Relaxed structures from a DFT study of these cases:
- tricarbonyl(cycloheptatriene)molybdenum adsorbed on a full inhibitor layer of butylphosphonic acid (bound by BuPO3H2 + OH* → PC4H10O3* + H2O; 3.4 per nm²) on amorphous SiO2 with 4.1 OH per nm²
- the reaction [C4H10O3P]* + Mo(cht)(CO)3 → [C4H10O3P]Mo(cht)(CO)2* + CO (Mo(cht)(CO)3 = tricarbonyl(cycloheptatriene)molybdenum) at a full inhibitor layer of butylphosphonic acid (bound by BuPO3H2 + OH* → PC4H10O3* + H2O; 3.4 per nm²) on amorphous SiO2 with 4.1 OH per nm²
- the reaction O-H* + Mo(cht)(CO)3 → O-Mo(CO)3(cht·H)* (Mo(cht)(CO)3 = tricarbonyl(cycloheptatriene)molybdenum) at a full inhibitor layer of butylphosphonic acid (bound by BuPO3H2 + OH* → PC4H10O3* + H2O; 3.4 per nm²) on amorphous SiO2 with 4.1 OH per nm²
- the reaction Mo(cht)(CO)3 → Mo(cht)(CO)2* + CO (Mo(cht)(CO)3 = tricarbonyl(cycloheptatriene)molybdenum) at a full inhibitor layer of butylphosphonic acid (bound by BuPO3H2 + OH* → PC4H10O3* + H2O; 3.4 per nm²) on amorphous SiO2 with 4.1 OH per nm²
- tricarbonyl(cycloheptatriene)molybdenum adsorbed on a full inhibitor layer of butylphosphonic acid (bound by BuPO3H2 + OH* → PC4H10O3* + H2O; 3.4 per nm²), less one molecule per cell, on amorphous SiO2 with 4.1 OH per nm²
- the reaction O-H* + Mo(cht)(CO)3 → O-Mo(CO)3(cht·H)* (Mo(cht)(CO)3 = tricarbonyl(cycloheptatriene)molybdenum) at a full inhibitor layer of butylphosphonic acid (bound by BuPO3H2 + OH* → PC4H10O3* + H2O; 3.4 per nm²), less one molecule per cell, on amorphous SiO2 with 4.1 OH per nm²
- the reaction [C4H10O3P]* + Mo(cht)(CO)3 → [C4H10O3P]Mo(cht)(CO)2* + CO (Mo(cht)(CO)3 = tricarbonyl(cycloheptatriene)molybdenum) at a full inhibitor layer of butylphosphonic acid (bound by BuPO3H2 + OH* → PC4H10O3* + H2O; 3.4 per nm²), less one molecule per cell, on amorphous SiO2 with 4.1 OH per nm²
- the reaction Mo(cht)(CO)3 → Mo(cht)(CO)2* + CO (Mo(cht)(CO)3 = tricarbonyl(cycloheptatriene)molybdenum) at a full inhibitor layer of butylphosphonic acid (bound by BuPO3H2 + OH* → PC4H10O3* + H2O; 3.4 per nm²), less one molecule per cell, on amorphous SiO2 with 4.1 OH per nm²

They can include metastable forms and reference structures, such as a clean host or a free molecule. Learned potentials proposed many of the starting structures, and made any amorphous part.

A slab (C29H65MoO72P5Si29), relaxed in r2SCAN+rVV10 with the first 34 atoms held:
201
Lattice="12.0481 0 0 -0.1842 12.0409 0 0 0 32.5" pbc="T T F"
H 6.495 8.504 6
H 1.397 2.37 6.221
H 5.891 4.253 6.189
H 11.44 11.547 6.236
O 0.269 11.591 6.618
O 0.771 2.226 6.933
O 8.161 3.645 7.092
H 10.633 4.226 7.212
Si 6.606 3.958 7.436
Si 6.571 8.685 7.449
Si 0.771 0.764 7.654
O 7.192 10.182 7.744
H 2.94 4.14 7.884
Si 9.444 3.98 8.027
O 5.941 2.668 8.148
O 7.549 7.546 8.092
O 5.076 8.57 8.086
O 2.237 0.405 8.21
O 6.488 5.182 8.481
O 9.145 0.083 8.704
O 11.695 0.874 8.784
O 9.067 5.368 8.81
O 3.884 10.753 8.875
O 9.703 2.679 8.951
Si 7.654 6.183 8.968
Si 7.948 10.878 9.001
Si 3.326 0.06 9.347
Si 10.2 1.178 9.301
Si 4.285 9.267 9.312
O 8.806 9.659 9.647
O 2.968 8.441 9.835
O 6.863 11.426 10.101
O 5.329 9.28 10.562
O 2.308 11.819 10.685
Si 2.982 4.296 9.326
O 2.956 5.888 9.492
O 4.471 1.165 9.664
Si 5.348 2.528 9.662
O 4.352 3.748 9.984
O 1.761 3.571 10.109
O 7.309 6.473 10.512
Si 2.831 7.033 10.592
O 6.512 2.673 10.798
O 10.316 1.092 10.906
Si 9.195 9.495 11.22
O 1.389 6.845 11.32
O 10.669 10.054 11.492
Si 1.283 3.31 11.638
O 11.716 3.25 11.565
O 4.128 7.034 11.581
O 9.018 7.981 11.741
Si 7.091 11.486 11.715
O 9.026 3.161 11.811
Si 10.438 2.34 11.949
Si 4.986 8.385 11.917
Si 7.573 2.46 12.005
Si 7.688 7.074 11.953
Si 2.012 0.306 12.122
O 7.879 0.885 12.056
O 8.177 10.377 12.102
O 1.994 1.938 12.178
O 0.323 11.856 12.342
O 6.421 7.939 12.525
O 1.693 4.591 12.573
Si 1.158 6.117 12.759
Si 11.435 10.633 12.789
O 5.868 11.275 12.764
O 4.005 9.241 12.878
O 8.057 5.891 12.973
O 2.757 11.61 13.233
O 0.292 9.377 13.26
O 10.745 1.777 13.419
O 11.696 6.088 13.387
O 7.004 2.829 13.499
H 5.717 4.346 13.755
O 1.904 7.17 13.768
Si 3.355 10.274 13.942
O 10.443 11.245 13.93
O 5.322 5.204 13.995
Si 1.117 8.495 14.335
H 1.274 2.545 14.404
Si 5.897 11.35 14.405
Si 10.242 0.69 14.504
Si 8.514 5.635 14.5
O 9.196 4.193 14.641
O 8.684 1.013 14.707
Si 7.354 1.912 14.842
H 4.284 7.384 14.763
O 6.153 0.825 14.907
H 3.341 3.892 14.869
Si 11.25 6.531 14.901
O 9.638 6.78 14.923
O 2.267 9.493 14.868
O 7.113 10.424 14.958
O 4.512 10.743 14.955
H 1.092 11.952 15.062
H 1.919 4.888 15.174
O -0.018 7.9 15.337
H 3.261 1.378 15.383
C 1.599 2.753 15.428
C 2.456 3.997 15.496
P 5.661 5.633 15.49
O 7.236 5.886 15.479
H 9.433 4.028 15.608
C 4.861 7.227 15.679
H 5.642 7.99 15.713
H 8.726 8.128 15.789
O 11.015 1.011 15.899
C 2.363 1.561 15.984
H 0.684 2.911 15.999
O 11.683 5.392 15.971
C 1.551 0.273 16.058
O 7.339 2.804 16.178
O 7.978 8.493 16.296
P 7.812 10.056 16.341
H 2.785 4.171 16.521
O 5.267 4.661 16.517
O 9.098 10.78 16.453
H 1.94 11.515 16.53
H 3.135 6.57 16.801
P 0.007 0.44 16.941
C 3.932 7.315 16.901
H 3.448 8.299 16.866
H 2.715 1.8 16.992
O 9.78 4.23 17.137
H 10.437 10.852 17.057
H 4.974 3.119 17.256
O 11.411 11.045 17.304
P 11.062 4.934 17.38
H 5.725 9.728 17.379
O 5.328 2.264 17.594
C 6.625 10.299 17.631
H 6.385 11.368 17.634
P 6.902 2.366 17.683
H 10.398 7.17 17.764
O 7.504 1.084 18.076
O 0.094 1.395 18.096
H 0.029 3.099 18.067
O 0.122 4.089 18.06
H 7.235 4.675 18.142
H 5.016 6.135 18.335
C 10.979 6.438 18.338
C 4.603 7.142 18.261
H 5.445 7.837 18.348
H 3.645 11.83 18.32
H -0.045 6.823 18.405
H 1.693 10.482 18.371
C 7.312 3.758 18.73
H 8.361 3.631 19.002
H 7.436 8.84 19.011
C 7.181 9.907 19.002
O 3.059 3.851 19.053
H 8.106 10.464 19.181
C 2.464 2.884 19.334
H 3.165 8.363 19.348
C 1.915 11.051 19.269
C 3.095 11.8 19.259
H 2.822 6.622 19.372
C 3.619 7.369 19.402
H 9.33 5.936 19.627
H 5.37 3.93 19.663
C 10.373 6.249 19.728
Mo 1.539 1.272 19.872
H 5.215 9.769 19.873
C 6.414 3.822 19.967
H 9.94 8.341 20.009
H -0.005 10.431 19.963
H 4.507 1.289 20.069
C 6.188 10.21 20.117
H 6.031 11.293 20.159
C 3.672 0.638 20.303
H 10.897 5.446 20.255
H 6.767 5.913 20.307
C 0.874 10.99 20.262
H 4.112 7.283 20.372
H 6.482 2.881 20.525
C 10.448 7.533 20.55
H 11.498 7.834 20.642
C 0.526 2.626 20.844
C 6.79 4.979 20.885
H 7.823 4.854 21.229
H 6.772 8.599 21.443
O -0.037 3.443 21.451
C 6.665 9.687 21.463
C 0.809 11.652 21.495
H 7.639 10.109 21.727
C 3.448 0.29 21.756
H 4.818 5.213 21.751
H 8.776 7.111 21.864
C 9.836 7.367 21.933
C 1.973 0.479 22.015
H 3.616 11.32 22.012
H -0.157 11.617 21.99
C 5.853 5.09 22.079
H 5.965 9.937 22.261
H 4.003 0.998 22.373
H 10.335 6.567 22.484
H 9.919 8.283 22.519
H 5.897 4.188 22.694
H 6.11 5.939 22.716
H 1.691 1.044 22.896

A slab (C30H65MoO73P5Si29), relaxed in r2SCAN+rVV10 with the first 34 atoms held:
203
Lattice="12.0481 0 0 -0.1842 12.0409 0 0 0 32.5" pbc="T T F"
H 6.495 8.504 6
H 1.397 2.37 6.221
H 5.891 4.253 6.189
H 11.44 11.547 6.236
O 0.269 11.591 6.618
O 0.771 2.226 6.933
O 8.161 3.645 7.092
H 10.633 4.226 7.212
Si 6.606 3.958 7.436
Si 6.571 8.685 7.449
Si 0.771 0.764 7.654
O 7.192 10.182 7.744
H 2.94 4.14 7.884
Si 9.444 3.98 8.027
O 5.941 2.668 8.148
O 7.549 7.546 8.092
O 5.076 8.57 8.086
O 2.237 0.405 8.21
O 6.488 5.182 8.481
O 9.145 0.083 8.704
O 11.695 0.874 8.784
O 9.067 5.368 8.81
O 3.884 10.753 8.875
O 9.703 2.679 8.951
Si 7.654 6.183 8.968
Si 7.948 10.878 9.001
Si 3.326 0.06 9.347
Si 10.2 1.178 9.301
Si 4.285 9.267 9.312
O 8.806 9.659 9.647
O 2.968 8.441 9.835
O 6.863 11.426 10.101
O 5.329 9.28 10.562
O 2.308 11.819 10.685
Si 2.994 4.294 9.325
O 2.979 5.888 9.479
O 4.471 1.163 9.663
Si 5.355 2.521 9.663
O 4.358 3.741 9.988
O 1.765 3.585 10.112
O 7.305 6.478 10.509
Si 2.839 7.029 10.58
O 6.525 2.651 10.787
O 10.328 1.097 10.906
Si 9.19 9.494 11.222
O 1.387 6.83 11.289
O 10.658 10.064 11.51
Si 1.284 3.31 11.635
O 11.718 3.259 11.566
O 4.128 7.03 11.579
O 9.023 7.976 11.739
Si 7.095 11.492 11.717
O 9.028 3.166 11.806
Si 10.438 2.346 11.95
Si 7.684 7.08 11.948
Si 4.988 8.382 11.918
Si 7.575 2.459 12.01
Si 2.011 0.301 12.122
O 7.904 0.881 12.057
O 8.163 10.365 12.104
O 1.992 1.935 12.171
O 0.324 11.852 12.356
O 6.43 7.96 12.516
O 1.7 4.589 12.583
Si 1.143 6.117 12.73
Si 11.418 10.646 12.81
O 5.872 11.297 12.772
O 4.016 9.237 12.887
O 8.018 5.898 12.977
O 2.759 11.605 13.231
O 11.681 6.087 13.347
O 0.258 9.381 13.296
O 10.748 1.796 13.424
O 7.003 2.821 13.486
O 1.895 7.16 13.744
Si 3.36 10.27 13.942
O 10.428 11.277 13.942
H 4.245 5.37 14.288
O 5.065 5.882 14.309
Si 1.113 8.482 14.335
H 1.488 2.465 14.391
Si 5.899 11.373 14.413
Si 10.245 0.727 14.531
Si 8.475 5.655 14.501
O 9.12 4.204 14.665
O 8.7 1.093 14.763
Si 7.34 1.96 14.844
O 6.165 0.837 14.934
Si 11.246 6.5 14.872
O 9.642 6.772 14.9
O 2.271 9.476 14.857
H 3.602 3.691 15.03
O 7.11 10.439 14.975
O 4.513 10.752 14.956
H 2.184 4.777 15.099
H 1.139 11.904 15.067
O -0.004 7.852 15.339
C 1.759 2.67 15.428
H 3.374 1.242 15.473
C 2.649 3.89 15.533
O 7.228 5.998 15.492
H 9.399 4.012 15.619
H 5.413 8.309 15.621
H 8.863 8.245 15.708
P 5.677 5.972 15.778
O 11.082 1.051 15.896
H 0.821 2.868 15.947
O 11.675 5.322 15.903
C 2.456 1.459 16.031
C 1.592 0.205 16.07
O 7.257 2.874 16.169
O 8.161 8.586 16.293
P 7.871 10.129 16.336
C 5.286 7.58 16.426
O 9.102 10.951 16.418
H 3.179 7.022 16.51
H 2.869 4.119 16.576
H 1.93 11.417 16.551
O 5.238 4.899 16.679
P 0.05 0.433 16.936
H 3.52 8.668 16.999
H 10.408 10.918 17.038
H 2.774 1.692 17.052
O 9.86 4.031 17.095
C 3.892 7.641 17.071
H 6.051 7.79 17.175
H 4.925 3.345 17.311
P 11.09 4.831 17.32
O 11.395 11.058 17.29
H 5.775 9.903 17.448
O 5.243 2.462 17.615
P 6.819 2.489 17.675
C 6.751 10.33 17.69
H 10.067 6.897 17.79
H 6.64 11.418 17.799
H 0.145 3.071 18.045
O 0.21 4.064 17.99
O 7.353 1.188 18.107
O 0.208 1.372 18.099
H 7.362 4.775 18.084
H 11.798 6.929 18.126
C 10.887 6.337 18.258
H 3.323 11.279 18.255
C 3.9 7.209 18.534
H 4.362 6.224 18.62
H 1.908 6.393 18.624
H 1.13 10.474 18.649
C 7.325 3.872 18.697
H 7.351 8.65 18.926
H 8.346 3.649 19.012
H 1.992 8.129 19.016
C 7.333 9.746 18.983
O 3.013 4.018 19.134
C 2.498 7.165 19.123
H 4.526 7.912 19.1
H 8.373 10.072 19.091
C 2.894 11.504 19.227
C 2.517 2.993 19.406
H 5.378 4.258 19.546
C 1.607 10.942 19.505
H 4.732 0.739 19.558
C 10.608 6.116 19.745
C 9.676 0.57 19.918
Mo 1.727 1.311 19.867
C 6.395 4.066 19.894
H 9.681 5.546 19.867
C 3.829 0.357 20.024
H 9.713 8.055 20.035
H 5.495 9.917 20.095
H 11.406 5.511 20.181
H 6.981 6.113 20.177
H 2.518 6.913 20.185
C 6.551 10.188 20.212
O 9.519 1.614 20.311
H 6.581 11.281 20.269
H 11.437 7.999 20.357
H 6.349 3.142 20.483
C 10.501 7.443 20.49
H 11.874 10.644 20.576
C 0.836 11.033 20.64
C 6.844 5.213 20.791
C 0.544 2.524 20.852
H 7.824 4.981 21.22
C 3.48 0.935 21.269
H 7.083 8.483 21.442
O -0.049 3.278 21.506
H 4.866 5.76 21.482
C 7.112 9.575 21.486
H 4.119 1.746 21.603
H 8.154 9.871 21.633
C 5.841 5.497 21.901
C 2.267 0.71 21.95
C 10.218 7.253 21.973
C 1.367 11.414 21.998
H 9.255 6.759 22.126
H 10.986 6.632 22.44
H 6.547 9.89 22.365
H 2.031 10.629 22.391
H 5.7 4.617 22.532
H 6.168 6.317 22.543
H 10.189 8.208 22.498
H 0.53 11.496 22.691
H 2.088 1.364 22.797

A slab (C26H56MoO71P4Si29), relaxed in r2SCAN+rVV10 with the first 34 atoms held:
187
Lattice="12.0481 0 0 -0.1842 12.0409 0 0 0 32.5" pbc="T T F"
H 6.495 8.504 6
H 1.397 2.37 6.221
H 5.891 4.253 6.189
H 11.44 11.547 6.236
O 0.269 11.591 6.618
O 0.771 2.226 6.933
O 8.161 3.645 7.092
H 10.633 4.226 7.212
Si 6.606 3.958 7.436
Si 6.571 8.685 7.449
Si 0.771 0.764 7.654
O 7.192 10.182 7.744
H 2.94 4.14 7.884
Si 9.444 3.98 8.027
O 5.941 2.668 8.148
O 7.549 7.546 8.092
O 5.076 8.57 8.086
O 2.237 0.405 8.21
O 6.488 5.182 8.481
O 9.145 0.083 8.704
O 11.695 0.874 8.784
O 9.067 5.368 8.81
O 3.884 10.753 8.875
O 9.703 2.679 8.951
Si 7.654 6.183 8.968
Si 7.948 10.878 9.001
Si 3.326 0.06 9.347
Si 10.2 1.178 9.301
Si 4.285 9.267 9.312
O 8.806 9.659 9.647
O 2.968 8.441 9.835
O 6.863 11.426 10.101
O 5.329 9.28 10.562
O 2.308 11.819 10.685
Si 3.007 4.303 9.333
O 3.002 5.897 9.468
O 4.474 1.164 9.66
Si 5.363 2.517 9.674
O 4.378 3.748 9.988
O 1.793 3.62 10.164
O 7.305 6.465 10.513
Si 2.847 7.026 10.582
O 10.311 1.089 10.904
O 6.505 2.621 10.852
Si 9.197 9.469 11.206
O 1.405 6.814 11.295
O 10.686 10.012 11.411
O 11.709 3.258 11.535
O 4.134 7.028 11.579
Si 1.276 3.327 11.676
O 9.007 7.965 11.747
Si 7.092 11.474 11.705
O 9.019 3.151 11.825
Si 10.442 2.345 11.932
Si 4.968 8.394 11.917
Si 7.671 7.061 11.959
Si 2.012 0.316 12.13
O 7.923 0.845 12.101
Si 7.585 2.419 12.054
O 8.179 10.354 12.1
O 1.977 1.95 12.209
O 0.305 11.879 12.296
O 6.41 7.942 12.522
O 1.614 4.596 12.659
Si 1.106 6.141 12.744
Si 11.451 10.618 12.693
O 5.841 11.267 12.7
O 3.947 9.247 12.837
O 8.037 5.878 12.985
O 0.361 9.402 13.146
O 11.608 6.217 13.276
O 2.737 11.628 13.26
O 10.761 1.787 13.403
O 7.084 2.748 13.586
H 5.672 4.286 13.681
O 5.342 5.189 13.829
O 1.851 7.172 13.774
O 10.364 11.181 13.779
Si 3.352 10.284 13.944
H 7.912 10.127 14.228
Si 1.107 8.542 14.294
Si 10.346 0.628 14.436
Si 5.965 11.22 14.355
Si 8.459 5.697 14.536
O 9.114 4.247 14.774
Si 11.177 6.656 14.796
H 3.918 7.228 14.765
O 7.153 10.227 14.813
O 6.271 0.681 14.904
O 8.83 0.969 14.859
Si 7.433 1.79 14.906
O 9.576 6.836 14.915
O 2.251 9.514 14.87
O 4.575 10.649 14.909
H 5.485 7.998 15.053
O -0.108 8.03 15.247
P 5.569 5.664 15.326
C 4.779 7.256 15.436
O 7.134 5.955 15.46
O 11.341 0.606 15.704
H 9.469 4.124 15.691
O 11.729 5.5 15.797
O 7.354 2.613 16.307
O 5.099 4.687 16.322
H 2.246 7.167 16.616
O 0.827 2.32 16.718
C 4.338 7.603 16.868
H 4.211 8.689 16.927
P 11.878 1.259 17.048
H 8.192 10.818 17.026
H 5.04 3.344 17.104
O 10.163 4.211 17.247
O 3.313 11.589 17.188
P 11.375 5.109 17.299
H 3.172 5.832 17.268
C 3.053 6.916 17.316
H 0.797 3.533 17.425
H 6.502 9.16 17.385
H 1.239 11.677 17.479
O 5.2 2.486 17.596
H 10.396 2.743 17.628
H 5.139 7.348 17.571
P 6.717 2.153 17.717
H 10.174 7.076 17.721
H 8.956 9.411 17.692
O 10.627 1.776 17.826
H 11.665 11.06 17.768
O 0.591 4.468 17.888
C 4.186 11.529 17.946
O 6.959 0.711 17.989
H 11.904 7.301 17.987
C 8.281 10.245 17.955
C 0.282 11.908 17.952
H 7.971 5.103 18.113
C 11.066 6.626 18.178
C 6.936 9.638 18.259
H 6.25 4.927 18.393
H 9.838 11.615 18.58
C 2.663 7.341 18.724
C 7.233 4.718 18.82
H 2.422 8.405 18.773
H 8.503 2.953 19.036
C 7.443 3.207 18.962
C 8.954 11.121 18.951
H 1.806 6.774 19.088
H 2.461 1.263 19.346
H 11.636 9.137 19.334
H 3.483 7.164 19.425
Mo 5.526 11.324 19.38
C 0.645 0.102 19.456
H 1.006 2.233 19.465
H 5.701 8.398 19.478
C 6.442 9.191 19.479
C 10.839 6.413 19.677
C 1.482 1.319 19.834
H 10.085 5.633 19.814
H 11.707 0.184 19.925
H 6.972 2.84 19.882
H 9.458 8.051 19.934
H 0.928 11.248 19.876
H 7.543 6.503 19.982
H 11.763 6.041 20.129
C 7.339 5.444 20.165
C 8.553 11.461 20.182
C 4.02 10.516 20.271
C 5.16 0.874 20.415
C 10.392 7.691 20.384
C 11.434 8.801 20.355
H 5.221 5.754 20.485
H 9.33 0.174 20.694
H 8.196 5.058 20.727
C 6.655 9.835 20.744
H 0.334 8.473 20.788
O 3.066 10.089 20.782
H 11.087 9.672 20.91
C 7.417 10.988 20.944
C 6.075 5.313 21.005
O 4.871 1.761 21.1
H 5.824 4.27 21.209
C 1.648 1.417 21.345
H 10.151 7.442 21.422
H 2.235 2.291 21.626
H 6.096 9.442 21.585
H 2.156 0.534 21.739
H 0.674 1.488 21.836
H 7.32 11.427 21.931
H 6.181 5.82 21.965

A slab (C26H56MoO71P4Si29), relaxed in r2SCAN+rVV10 with the first 34 atoms held:
187
Lattice="12.0481 0 0 -0.1842 12.0409 0 0 0 32.5" pbc="T T F"
H 6.495 8.504 6
H 1.397 2.37 6.221
H 5.891 4.253 6.189
H 11.44 11.547 6.236
O 0.269 11.591 6.618
O 0.771 2.226 6.933
O 8.161 3.645 7.092
H 10.633 4.226 7.212
Si 6.606 3.958 7.436
Si 6.571 8.685 7.449
Si 0.771 0.764 7.654
O 7.192 10.182 7.744
H 2.94 4.14 7.884
Si 9.444 3.98 8.027
O 5.941 2.668 8.148
O 7.549 7.546 8.092
O 5.076 8.57 8.086
O 2.237 0.405 8.21
O 6.488 5.182 8.481
O 9.145 0.083 8.704
O 11.695 0.874 8.784
O 9.067 5.368 8.81
O 3.884 10.753 8.875
O 9.703 2.679 8.951
Si 7.654 6.183 8.968
Si 7.948 10.878 9.001
Si 3.326 0.06 9.347
Si 10.2 1.178 9.301
Si 4.285 9.267 9.312
O 8.806 9.659 9.647
O 2.968 8.441 9.835
O 6.863 11.426 10.101
O 5.329 9.28 10.562
O 2.308 11.819 10.685
Si 3.01 4.302 9.329
O 3.022 5.898 9.461
O 4.472 1.162 9.657
Si 5.358 2.515 9.667
O 4.377 3.745 9.987
O 1.793 3.619 10.152
O 7.321 6.452 10.524
Si 2.858 7.024 10.575
O 6.51 2.617 10.822
O 10.317 1.094 10.902
Si 9.194 9.473 11.211
O 1.411 6.805 11.275
O 10.678 10.017 11.447
O 11.706 3.283 11.519
O 4.136 7.032 11.585
Si 1.274 3.328 11.663
O 9.009 7.968 11.748
Si 7.089 11.479 11.709
O 9.012 3.169 11.783
Si 10.435 2.371 11.905
Si 4.972 8.399 11.921
Si 7.583 2.43 12.024
Si 7.676 7.064 11.97
Si 2.003 0.308 12.13
O 7.921 0.855 12.095
O 8.175 10.358 12.104
O 1.95 1.941 12.2
O 0.309 11.844 12.328
O 6.411 7.945 12.522
O 1.641 4.59 12.646
Si 1.14 6.139 12.731
Si 11.427 10.612 12.746
O 5.846 11.263 12.713
O 3.964 9.253 12.854
O 8.028 5.92 13.044
O 11.653 6.213 13.281
O 0.277 9.372 13.254
O 2.741 11.631 13.255
O 10.741 1.817 13.376
O 7.078 2.776 13.542
O 1.899 7.181 13.741
O 10.347 11.218 13.82
Si 3.359 10.295 13.948
H 5.892 4.137 14.155
O 5.365 4.935 14.346
Si 1.129 8.509 14.326
H 7.902 10.167 14.277
Si 10.325 0.686 14.433
Si 5.954 11.251 14.373
Si 8.518 5.722 14.575
O 9.127 4.245 14.731
Si 11.27 6.567 14.836
H 4.035 7.104 14.757
O 6.254 0.725 14.87
O 8.816 1.023 14.875
Si 7.41 1.837 14.879
O 2.255 9.522 14.868
O 7.144 10.272 14.863
O 4.553 10.699 14.932
O 9.682 6.803 14.964
H 5.528 8.002 15.055
O 0.008 7.909 15.342
C 4.833 7.275 15.485
H 9.527 4.01 15.606
O 7.273 6.064 15.573
O 11.372 0.799 15.655
O 11.822 5.324 15.722
P 5.714 5.729 15.67
O 7.251 2.773 16.184
H 4.003 8.823 16.709
C 4.27 7.773 16.821
O 5.423 5.053 16.95
H 2.148 7.389 16.907
H 7.912 8.671 16.921
H 0.214 10.568 16.88
O 10.406 3.742 17.048
H 3.127 5.937 17.013
P 11.613 4.637 17.14
P 11.699 0.724 17.203
C 3.069 6.978 17.339
H 5.087 3.529 17.417
H 10.568 10.645 17.377
O 0.906 1.475 17.466
H 0.923 2.882 17.456
O 0.887 3.941 17.475
H 5.062 7.751 17.574
C 11.571 11.029 17.593
P 6.761 2.267 17.66
H 10.316 2.251 17.698
O 5.227 2.579 17.675
H 7.889 10.923 17.657
O 7.08 0.853 17.885
O 10.435 1.285 17.937
H 9.381 8.468 17.864
C 8.318 8.75 17.93
H 10.494 6.519 18.015
H 0.201 6.676 18.118
O 4.481 10.768 18.085
C 11.414 5.988 18.286
H 7.508 4.421 18.364
H 6.946 7.05 18.376
C 8.173 10.179 18.392
H 1.931 10.055 18.538
H 8.635 3.128 18.764
C 7.58 3.408 18.768
C 7.561 7.816 18.837
C 5.228 10.339 18.848
C 2.996 7.014 18.86
H 1.834 11.759 18.905
C -0.046 10.717 19.032
H 2.158 6.428 19.244
H 2.902 8.035 19.238
C 1.465 10.779 19.217
H 3.909 6.591 19.286
H 11.638 9.715 19.289
C 8.634 10.677 19.597
C 11.367 5.546 19.75
H 11.506 11.403 19.728
H 8.719 11.756 19.678
H 10.455 4.965 19.925
H 0.162 4.882 19.962
C 6.993 3.324 20.184
H 6.082 3.926 20.223
C 7.783 7.687 20.193
Mo 6.58 9.727 20.167
H 6.691 2.297 20.409
H 10.629 7.457 20.39
H 9.678 2.584 20.568
H 0.315 7.266 20.56
C 1.887 10.496 20.65
C 11.407 6.747 20.688
H 7.327 6.832 20.683
C 8.802 9.937 20.814
H 2.97 10.555 20.761
H 8.399 4.759 20.969
H 1.574 9.5 20.974
C 8.434 8.606 21.081
C 6.092 11.346 21.147
C 7.985 3.784 21.253
C 5.205 8.828 21.273
H 1.445 11.223 21.336
C 9.114 2.785 21.483
H 9.165 10.503 21.666
O 5.972 0.24 21.758
H 8.709 1.834 21.835
O 4.411 8.32 21.938
C 11.218 6.359 22.146
H 8.544 8.278 22.107
H 9.823 3.148 22.229
H 7.448 3.938 22.193
H 10.247 5.881 22.301
H -0.06 5.655 22.469
H 11.271 7.231 22.799
